Relaxed structures: amorphous Ta0.8Ti0.2O2.4 on 4H-SiC

The learned potential PET-MAD made the insulator by melting and quenching. DFT then relaxed each cell, the stacks only partly.

A periodic stack with two interfaces, and hydrogen caps where the channel is cut (C120H24O72Si120Ta20Ti5), relaxed in r2SCAN:
361
Lattice="9.2284 5.328 0 -9.2284 5.328 0 0 0 43.3863" pbc="T T T"
Si 1.556 2.663 0.013
Si -6.157 5.332 0.013
Si 0.03 5.31 0.033
Si 3.133 5.332 -0.002
Si -4.618 7.96 0.017
Si -1.544 7.992 0.01
Si 6.183 5.292 0.081
Si 4.611 7.952 0.054
C -0.002 1.771 0.567
C -4.614 4.425 0.588
C -1.525 4.442 0.625
C 1.576 4.439 0.621
C 4.635 4.409 0.646
C -7.684 4.453 0.643
C -6.154 7.094 0.649
C -3.072 7.06 0.577
C 0.016 7.103 0.573
C 3.064 7.097 0.644
C 6.162 7.082 0.66
C -1.516 9.755 0.664
Si -0.001 1.773 2.492
Si 3.073 1.773 2.524
Si -7.689 4.443 2.516
Si -4.614 4.439 2.501
Si -1.539 4.442 2.509
Si 1.548 4.44 2.514
Si 4.616 4.432 2.524
Si -3.075 7.09 2.493
Si 0.004 7.104 2.496
Si 3.07 7.102 2.519
Si 6.156 7.099 2.529
Si -1.532 9.767 2.53
C -1.538 0.888 3.142
C 1.538 0.888 3.142
C -6.152 3.552 3.142
C -3.076 3.552 3.142
C 0 3.552 3.142
C 3.076 3.552 3.142
C 6.152 3.552 3.142
C -4.614 6.216 3.142
C -1.538 6.216 3.142
C 1.538 6.216 3.142
C 4.614 6.216 3.142
C 0 8.88 3.142
Si -1.538 0.888 5.036
Si 1.538 0.888 5.036
Si -6.152 3.552 5.036
Si -3.076 3.552 5.036
Si 0 3.552 5.036
Si 3.076 3.552 5.036
Si 6.152 3.552 5.036
Si -4.614 6.216 5.036
Si -1.538 6.216 5.036
Si 1.538 6.216 5.036
Si 4.614 6.216 5.036
Si 0 8.88 5.036
C -3.076 1.776 5.666
C 0 1.776 5.666
C 3.076 1.776 5.666
C -7.69 4.44 5.666
C -4.614 4.44 5.666
C -1.538 4.44 5.666
C 1.538 4.44 5.666
C 4.614 4.44 5.666
C 7.69 4.44 5.666
C -3.076 7.104 5.666
C 0 7.104 5.666
C 3.076 7.104 5.666
Si -3.076 1.776 7.554
Si 0 1.776 7.554
Si 3.076 1.776 7.554
Si -7.69 4.44 7.554
Si -4.614 4.44 7.554
Si -1.538 4.44 7.554
Si 1.538 4.44 7.554
Si 4.614 4.44 7.554
Si 7.69 4.44 7.554
Si -3.076 7.104 7.554
Si 0 7.104 7.554
Si 3.076 7.104 7.554
C 0 0 8.178
C -4.614 2.664 8.178
C -1.538 2.664 8.178
C 1.538 2.664 8.178
C 4.614 2.664 8.178
C -6.152 5.328 8.178
C -3.076 5.328 8.178
C 0 5.328 8.178
C 3.076 5.328 8.178
C 6.152 5.328 8.178
C -1.538 7.992 8.178
C 1.538 7.992 8.178
Si 0 0 10.071
Si -4.614 2.664 10.071
Si -1.538 2.664 10.071
Si 1.538 2.664 10.071
Si 4.614 2.664 10.071
Si -6.152 5.328 10.071
Si -3.076 5.328 10.071
Si 0 5.328 10.071
Si 3.076 5.328 10.071
Si 6.152 5.328 10.071
Si -1.538 7.992 10.071
Si 1.538 7.992 10.071
C -3.076 1.776 10.702
C 0 1.776 10.702
C 3.076 1.776 10.702
C -7.69 4.44 10.702
C -4.614 4.44 10.702
C -1.538 4.44 10.702
C 1.538 4.44 10.702
C 4.614 4.44 10.702
C 7.69 4.44 10.702
C -3.076 7.104 10.702
C 0 7.104 10.702
C 3.076 7.104 10.702
H -3.076 1.776 11.772
H 0 1.776 11.772
H 3.076 1.776 11.772
H -7.69 4.44 11.772
H -4.614 4.44 11.772
H -1.538 4.44 11.772
H 1.538 4.44 11.772
H 4.614 4.44 11.772
H 7.69 4.44 11.772
H -3.076 7.104 11.772
H 0 7.104 11.772
H 3.076 7.104 11.772
H -3.076 1.776 15.632
H 0 1.776 15.632
H 3.076 1.776 15.632
H -7.69 4.44 15.632
H -4.614 4.44 15.632
H -1.538 4.44 15.632
H 1.538 4.44 15.632
H 4.614 4.44 15.632
H 7.69 4.44 15.632
H -3.076 7.104 15.632
H 0 7.104 15.632
H 3.076 7.104 15.632
C -3.076 1.776 16.702
C 0 1.776 16.702
C 3.076 1.776 16.702
C -7.69 4.44 16.702
C -4.614 4.44 16.702
C -1.538 4.44 16.702
C 1.538 4.44 16.702
C 4.614 4.44 16.702
C 7.69 4.44 16.702
C -3.076 7.104 16.702
C 0 7.104 16.702
C 3.076 7.104 16.702
Si 0 0 17.333
Si -4.614 2.664 17.333
Si -1.538 2.664 17.333
Si 1.538 2.664 17.333
Si 4.614 2.664 17.333
Si -6.152 5.328 17.333
Si -3.076 5.328 17.333
Si 0 5.328 17.333
Si 3.076 5.328 17.333
Si 6.152 5.328 17.333
Si -1.538 7.992 17.333
Si 1.538 7.992 17.333
C 0 0 19.227
C -4.614 2.664 19.227
C -1.538 2.664 19.227
C 1.538 2.664 19.227
C 4.614 2.664 19.227
C -6.152 5.328 19.227
C -3.076 5.328 19.227
C 0 5.328 19.227
C 3.076 5.328 19.227
C 6.152 5.328 19.227
C -1.538 7.992 19.227
C 1.538 7.992 19.227
Si -3.076 1.776 19.85
Si 0 1.776 19.85
Si 3.076 1.776 19.85
Si -7.69 4.44 19.85
Si -4.614 4.44 19.85
Si -1.538 4.44 19.85
Si 1.538 4.44 19.85
Si 4.614 4.44 19.85
Si 7.69 4.44 19.85
Si -3.076 7.104 19.85
Si 0 7.104 19.85
Si 3.076 7.104 19.85
C -3.076 1.776 21.738
C 0 1.776 21.738
C 3.076 1.776 21.738
C -7.69 4.44 21.738
C -4.614 4.44 21.738
C -1.538 4.44 21.738
C 1.538 4.44 21.738
C 4.614 4.44 21.738
C 7.69 4.44 21.738
C -3.076 7.104 21.738
C 0 7.104 21.738
C 3.076 7.104 21.738
Si -1.538 0.888 22.368
Si 1.538 0.888 22.368
Si -6.152 3.552 22.368
Si -3.076 3.552 22.368
Si 0 3.552 22.368
Si 3.076 3.552 22.368
Si 6.152 3.552 22.368
Si -4.614 6.216 22.368
Si -1.538 6.216 22.368
Si 1.538 6.216 22.368
Si 4.614 6.216 22.368
Si 0 8.88 22.368
C -1.538 0.888 24.262
C 1.538 0.888 24.262
C -6.152 3.552 24.262
C -3.076 3.552 24.262
C 0 3.552 24.262
C 3.076 3.552 24.262
C 6.152 3.552 24.262
C -4.614 6.216 24.262
C -1.538 6.216 24.262
C 1.538 6.216 24.262
C 4.614 6.216 24.262
C 0 8.88 24.262
Si 0 1.78 24.925
Si 3.073 1.779 24.893
Si -7.695 4.442 24.87
Si -4.617 4.435 24.872
Si -1.54 4.436 24.881
Si 1.528 4.441 24.897
Si 4.615 4.444 24.885
Si -3.084 7.104 24.895
Si 0 7.112 24.902
Si 3.071 7.108 24.88
Si 6.154 7.093 24.893
Si -1.531 9.767 24.905
C -4.631 4.425 26.745
C -1.555 4.438 26.745
C -7.701 4.461 26.715
C 3.062 1.791 26.787
C 1.506 4.461 26.806
C 4.6 4.457 26.77
C -3.111 7.108 26.802
C -0.006 7.131 26.805
C 3.052 7.12 26.767
C 6.148 7.069 26.771
C -1.525 9.767 26.814
C -0.01 1.799 26.871
Si -6.165 5.324 27.348
Si -3.108 5.298 27.339
Si 3.058 5.364 27.33
Si -1.59 2.676 27.441
Si 1.545 2.689 27.449
Si 4.573 2.691 27.415
Si -9.202 5.331 27.437
Si 6.156 5.3 27.432
Si -0.056 5.356 27.4
Si -1.559 7.989 27.408
Si 1.541 8.049 27.419
Si 4.607 7.968 27.354
O -1.828 2.748 29.046
O -3.092 5.184 28.989
O -6.225 5.293 28.966
O 3.039 5.354 29.014
O -0.294 5.468 29.024
O 4.673 7.904 28.973
O 1.615 8.262 29.028
O 1.748 2.866 29.104
O 4.483 2.898 29.068
O 6.203 5.039 29.07
O -9.018 5.282 29.08
O -1.739 7.88 29.072
Ti -7.583 4.579 29.97
Ti -3.31 3.225 30.119
Ta 2.896 3.953 30.177
Ta -1.741 6.033 30.206
Ta 6.114 3.616 30.395
O -3.121 7.112 30.975
O -4.792 3.996 31.176
O -2.131 4.501 31.242
O 4.493 4.078 31.263
O 1.783 4.706 31.533
O -6.903 5.726 31.473
O 1.054 8.827 31.528
O -2.91 2.115 31.573
O -0.471 6.529 31.649
O -1.777 9.281 31.714
Ta -5.585 4.964 32.518
O -0.222 3.372 32.634
Ta -0.277 8.527 32.674
Ta 0.381 5.116 32.813
Ta -2.191 3.189 32.916
O -4.651 6.371 33.391
O -3.718 4.07 33.675
O -6.513 4.037 33.879
O -1.47 5.131 33.858
O 0.317 7.004 33.894
O 0.087 9.757 33.982
O -1.918 1.903 34.212
O 1.311 4.819 34.474
Ta -3.133 5.872 34.476
O -2.697 7.761 34.495
O 2.079 1.289 34.764
O 3.829 3.602 34.852
Ta 1.972 3.067 35.333
Ta -7.563 4.744 35.356
O 6.83 5.09 35.604
O 0.09 2.805 35.725
Ta 5.563 3.723 35.659
Ta 0.537 6.597 35.836
Ta -1.152 1.319 35.888
O 1.08 8.305 36.103
O -3.4 5.533 36.265
O 0.245 0.203 36.409
O -6.199 4.79 36.656
O 2.007 5.827 36.734
O -0.991 6.42 36.828
O 2.441 3.182 37.113
O 4.623 4.975 37.13
O -3.44 7.929 37.054
O 4.469 7.68 37.218
O -2.076 1.835 37.384
Ti -5.268 3.885 37.934
Ta 2.873 4.844 38.098
Ta -2.8 6.336 38.132
Ti 5.576 6.442 38.053
O -3.668 4.557 38.651
O 1.31 5.396 39.151
O 3.897 6.037 39.242
O -4.58 6.736 39.158
O -2.25 7.908 39.222
O 2.8 8.909 39.299
O 6.312 5.199 39.376
O -1.638 5.47 39.385
O -0.05 9.372 39.444
O -0.528 3.26 39.645
O 2.738 3.466 39.627
O -3.39 2.302 39.663
O -7.349 6.128 39.662
Ta -2.377 3.867 40.245
Ta -1.749 9.3 40.272
Ta 0.898 4.098 40.422
Ta -5.872 7.107 40.389
Ta 1.523 9.73 40.45
Ti 4.843 6.239 40.841
O 1.656 2.737 41.737
O -3.078 5.027 41.657
O -6.247 5.446 41.732
O 1.628 8.266 41.747
O -0.009 10.484 41.717
O -1.707 2.795 41.771
O 0.137 5.161 41.772
O 6.2 5.233 41.804
O 3.369 5.397 41.756
O -4.735 7.839 41.772
O 4.628 7.767 41.82
O -1.601 8.131 41.783
Si -3.065 5.267 43.304
Si -1.561 2.669 43.379
Si 1.563 8.025 43.366
Si 0.001 10.63 43.355

A periodic stack with two interfaces, and hydrogen caps where the channel is cut (C120H24O72Si120Ta20Ti5), relaxed in r2SCAN:
361
Lattice="9.2284 5.328 0 -9.2284 5.328 0 0 0 43.0105" pbc="T T T"
Si -9.209 5.322 0.001
Si -6.174 5.34 0.036
Si -3.092 5.306 0.001
Si 4.582 8 0.035
Si 1.53 2.644 0.061
Si 3.033 5.314 0.056
Si 1.521 8.001 0.113
C 4.599 4.408 0.541
C 7.679 4.441 0.548
C -0.016 1.761 0.637
C -4.635 4.441 0.639
C -1.559 4.432 0.631
C 1.515 4.422 0.642
C -3.044 7.106 0.553
C -0.002 7.081 0.633
C 6.137 7.096 0.572
C 3.077 1.777 0.653
C -7.694 4.443 0.673
C 3.062 7.094 0.676
Si -0.005 1.77 2.516
Si 3.08 1.778 2.521
Si -7.689 4.444 2.539
Si -4.618 4.44 2.521
Si -1.543 4.439 2.51
Si 1.532 4.436 2.524
Si 4.614 4.428 2.482
Si 7.686 4.44 2.48
Si -3.066 7.107 2.478
Si -0.006 7.096 2.517
Si 3.074 7.102 2.542
Si 6.152 7.101 2.492
C -1.538 0.888 3.142
C 1.538 0.888 3.142
C -6.152 3.552 3.142
C -3.076 3.552 3.142
C 0 3.552 3.142
C 3.076 3.552 3.142
C 6.152 3.552 3.142
C -4.614 6.216 3.142
C -1.538 6.216 3.142
C 1.538 6.216 3.142
C 4.614 6.216 3.142
C 0 8.88 3.142
Si -1.538 0.888 5.036
Si 1.538 0.888 5.036
Si -6.152 3.552 5.036
Si -3.076 3.552 5.036
Si 0 3.552 5.036
Si 3.076 3.552 5.036
Si 6.152 3.552 5.036
Si -4.614 6.216 5.036
Si -1.538 6.216 5.036
Si 1.538 6.216 5.036
Si 4.614 6.216 5.036
Si 0 8.88 5.036
C -3.076 1.776 5.666
C 0 1.776 5.666
C 3.076 1.776 5.666
C -7.69 4.44 5.666
C -4.614 4.44 5.666
C -1.538 4.44 5.666
C 1.538 4.44 5.666
C 4.614 4.44 5.666
C 7.69 4.44 5.666
C -3.076 7.104 5.666
C 0 7.104 5.666
C 3.076 7.104 5.666
Si -3.076 1.776 7.554
Si 0 1.776 7.554
Si 3.076 1.776 7.554
Si -7.69 4.44 7.554
Si -4.614 4.44 7.554
Si -1.538 4.44 7.554
Si 1.538 4.44 7.554
Si 4.614 4.44 7.554
Si 7.69 4.44 7.554
Si -3.076 7.104 7.554
Si 0 7.104 7.554
Si 3.076 7.104 7.554
C 0 0 8.178
C -4.614 2.664 8.178
C -1.538 2.664 8.178
C 1.538 2.664 8.178
C 4.614 2.664 8.178
C -6.152 5.328 8.178
C -3.076 5.328 8.178
C 0 5.328 8.178
C 3.076 5.328 8.178
C 6.152 5.328 8.178
C -1.538 7.992 8.178
C 1.538 7.992 8.178
Si 0 0 10.071
Si -4.614 2.664 10.071
Si -1.538 2.664 10.071
Si 1.538 2.664 10.071
Si 4.614 2.664 10.071
Si -6.152 5.328 10.071
Si -3.076 5.328 10.071
Si 0 5.328 10.071
Si 3.076 5.328 10.071
Si 6.152 5.328 10.071
Si -1.538 7.992 10.071
Si 1.538 7.992 10.071
C -3.076 1.776 10.702
C 0 1.776 10.702
C 3.076 1.776 10.702
C -7.69 4.44 10.702
C -4.614 4.44 10.702
C -1.538 4.44 10.702
C 1.538 4.44 10.702
C 4.614 4.44 10.702
C 7.69 4.44 10.702
C -3.076 7.104 10.702
C 0 7.104 10.702
C 3.076 7.104 10.702
H -3.076 1.776 11.772
H 0 1.776 11.772
H 3.076 1.776 11.772
H -7.69 4.44 11.772
H -4.614 4.44 11.772
H -1.538 4.44 11.772
H 1.538 4.44 11.772
H 4.614 4.44 11.772
H 7.69 4.44 11.772
H -3.076 7.104 11.772
H 0 7.104 11.772
H 3.076 7.104 11.772
H -3.076 1.776 15.632
H 0 1.776 15.632
H 3.076 1.776 15.632
H -7.69 4.44 15.632
H -4.614 4.44 15.632
H -1.538 4.44 15.632
H 1.538 4.44 15.632
H 4.614 4.44 15.632
H 7.69 4.44 15.632
H -3.076 7.104 15.632
H 0 7.104 15.632
H 3.076 7.104 15.632
C -3.076 1.776 16.702
C 0 1.776 16.702
C 3.076 1.776 16.702
C -7.69 4.44 16.702
C -4.614 4.44 16.702
C -1.538 4.44 16.702
C 1.538 4.44 16.702
C 4.614 4.44 16.702
C 7.69 4.44 16.702
C -3.076 7.104 16.702
C 0 7.104 16.702
C 3.076 7.104 16.702
Si 0 0 17.333
Si -4.614 2.664 17.333
Si -1.538 2.664 17.333
Si 1.538 2.664 17.333
Si 4.614 2.664 17.333
Si -6.152 5.328 17.333
Si -3.076 5.328 17.333
Si 0 5.328 17.333
Si 3.076 5.328 17.333
Si 6.152 5.328 17.333
Si -1.538 7.992 17.333
Si 1.538 7.992 17.333
C 0 0 19.227
C -4.614 2.664 19.227
C -1.538 2.664 19.227
C 1.538 2.664 19.227
C 4.614 2.664 19.227
C -6.152 5.328 19.227
C -3.076 5.328 19.227
C 0 5.328 19.227
C 3.076 5.328 19.227
C 6.152 5.328 19.227
C -1.538 7.992 19.227
C 1.538 7.992 19.227
Si -3.076 1.776 19.85
Si 0 1.776 19.85
Si 3.076 1.776 19.85
Si -7.69 4.44 19.85
Si -4.614 4.44 19.85
Si -1.538 4.44 19.85
Si 1.538 4.44 19.85
Si 4.614 4.44 19.85
Si 7.69 4.44 19.85
Si -3.076 7.104 19.85
Si 0 7.104 19.85
Si 3.076 7.104 19.85
C -3.076 1.776 21.738
C 0 1.776 21.738
C 3.076 1.776 21.738
C -7.69 4.44 21.738
C -4.614 4.44 21.738
C -1.538 4.44 21.738
C 1.538 4.44 21.738
C 4.614 4.44 21.738
C 7.69 4.44 21.738
C -3.076 7.104 21.738
C 0 7.104 21.738
C 3.076 7.104 21.738
Si -1.538 0.888 22.369
Si 1.538 0.888 22.369
Si -6.152 3.552 22.369
Si -3.076 3.552 22.369
Si 0 3.552 22.369
Si 3.076 3.552 22.369
Si 6.152 3.552 22.369
Si -4.614 6.216 22.369
Si -1.538 6.216 22.369
Si 1.538 6.216 22.369
Si 4.614 6.216 22.369
Si 0 8.88 22.369
C -1.538 0.888 24.262
C 1.538 0.888 24.262
C -6.152 3.552 24.262
C -3.076 3.552 24.262
C 0 3.552 24.262
C 3.076 3.552 24.262
C 6.152 3.552 24.262
C -4.614 6.216 24.262
C -1.538 6.216 24.262
C 1.538 6.216 24.262
C 4.614 6.216 24.262
C 0 8.88 24.262
Si 0.004 1.778 24.904
Si 3.079 1.777 24.889
Si -7.688 4.439 24.898
Si -4.614 4.438 24.909
Si -1.534 4.442 24.904
Si 1.537 4.438 24.918
Si 4.613 4.437 24.91
Si -3.074 7.106 24.885
Si 0.004 7.107 24.88
Si 3.08 7.106 24.886
Si 6.152 7.102 24.874
Si -1.539 9.766 24.869
C -3.065 1.773 26.739
C -1.534 9.767 26.734
C 0.014 1.786 26.816
C -7.68 4.445 26.803
C -4.605 4.437 26.828
C -1.523 4.448 26.813
C 1.538 4.442 26.843
C 4.618 4.436 26.829
C -6.137 7.108 26.758
C -3.055 7.115 26.766
C 0.02 7.123 26.757
C 3.094 7.116 26.766
Si -1.515 8.005 27.349
Si -1.545 2.661 27.384
Si 1.574 2.652 27.449
Si -6.147 5.35 27.421
Si -3.062 5.348 27.413
Si 3.082 5.349 27.431
Si 6.177 5.332 27.378
Si 9.22 5.323 27.381
Si 0.004 5.369 27.436
Si -4.601 7.968 27.421
Si 1.562 7.994 27.389
Si 4.645 7.97 27.396
O -1.724 2.618 29.02
O 6.337 5.386 29.012
O -3.06 5.488 29.039
O 3.058 5.535 29.05
O -1.458 8.054 29.036
O -0.153 10.56 29.005
O 1.72 2.523 29.08
O -6.209 5.474 29.054
O -0.042 5.647 29.053
O -4.582 7.79 29.057
O 4.707 7.796 29.055
O 1.596 7.892 29.06
Ti 7.812 4.583 30.139
Ti 2.991 7.02 30.173
Ta -2.921 1.989 30.334
Ti -3.269 6.827 30.262
Ta -6.436 6.865 30.365
Ta -0.065 7.048 30.381
O 4.645 6.075 31.047
O -3.058 8.797 31.069
O 7.469 6.035 31.188
O -4.702 6.355 31.194
O -1.616 6.495 31.203
O 1.546 6.549 31.239
O -0.162 8.938 31.201
O 3.178 3.332 31.315
O 3.625 8.387 31.361
O -2.612 3.312 31.538
O -7.672 6.018 31.464
Ta 4.668 4.316 31.718
Ti 0.605 10.239 32.713
O -0.594 4.331 33.037
Ta -5.422 3.2 33.193
O 1.891 9.265 33.326
O 5.392 7.48 33.432
Ta -2.422 3.558 33.596
O 4.751 4.525 33.587
O 7.807 4.522 33.621
O -4.232 4.558 33.635
O 0.723 0.876 34.049
O 3.025 6.979 34.185
O -1.484 2.268 34.549
O 0.121 6.882 34.614
Ta -0.114 5.042 34.684
O 1.894 4.577 34.811
Ti 3.489 5.436 34.813
Ta 6.785 4.468 35.117
O -1.947 4.794 35.08
Ta 0.042 1.411 35.679
O 5.286 5.843 35.731
O -3.816 8.372 35.734
O -1.415 8.433 35.956
O 0.303 3.278 36.237
O 7.869 5.587 36.212
Ta 0.139 7.637 36.531
O 1.601 8.758 36.617
O -5.216 5.93 36.717
O 0.254 5.726 36.775
O 3.004 5.793 36.788
O -7.84 6.005 36.773
O -5.131 3.176 36.9
O 3.005 3.126 37.097
Ta 1.608 4.38 37.229
Ta 4.656 6.819 37.277
Ta -4.541 7.661 37.267
Ta -6.42 4.742 37.579
O 6.361 6.722 38.183
O 5.349 3.986 38.361
O -0.527 7.732 38.367
O -3.614 6.754 38.736
O -1.665 4.407 38.998
O 1.248 4.388 39.004
O -5.236 4.46 39.103
O -7.893 4.681 39.124
O 4.17 6.271 39.116
O -6.258 6.748 39.127
O 0.095 2.018 39.226
O 1.745 7.491 39.171
O 7.964 4.602 39.34
Ta 6.271 5.226 39.373
Ta 0.125 8.588 39.899
Ta -0.447 3.799 40.05
Ta 1.391 1.088 40.136
Ta -4.555 5.986 40.158
Ta 3.039 7.032 40.43
O 6.022 5.345 41.275
O -4.618 7.651 41.299
O -1.149 8.044 41.289
O 1.467 2.552 41.432
O -1.472 2.753 41.372
O -0.084 5.21 41.377
O -8.993 5.265 41.371
O -3.284 5.262 41.374
O -6.219 5.47 41.402
O 2.865 5.459 41.422
O 4.36 7.996 41.407
O 1.543 8.046 41.465
Si 6.123 5.324 42.927
Si -4.62 7.928 42.917
Si -1.478 7.988 42.918
Si -1.54 2.666 42.99
Si -0.023 5.302 43
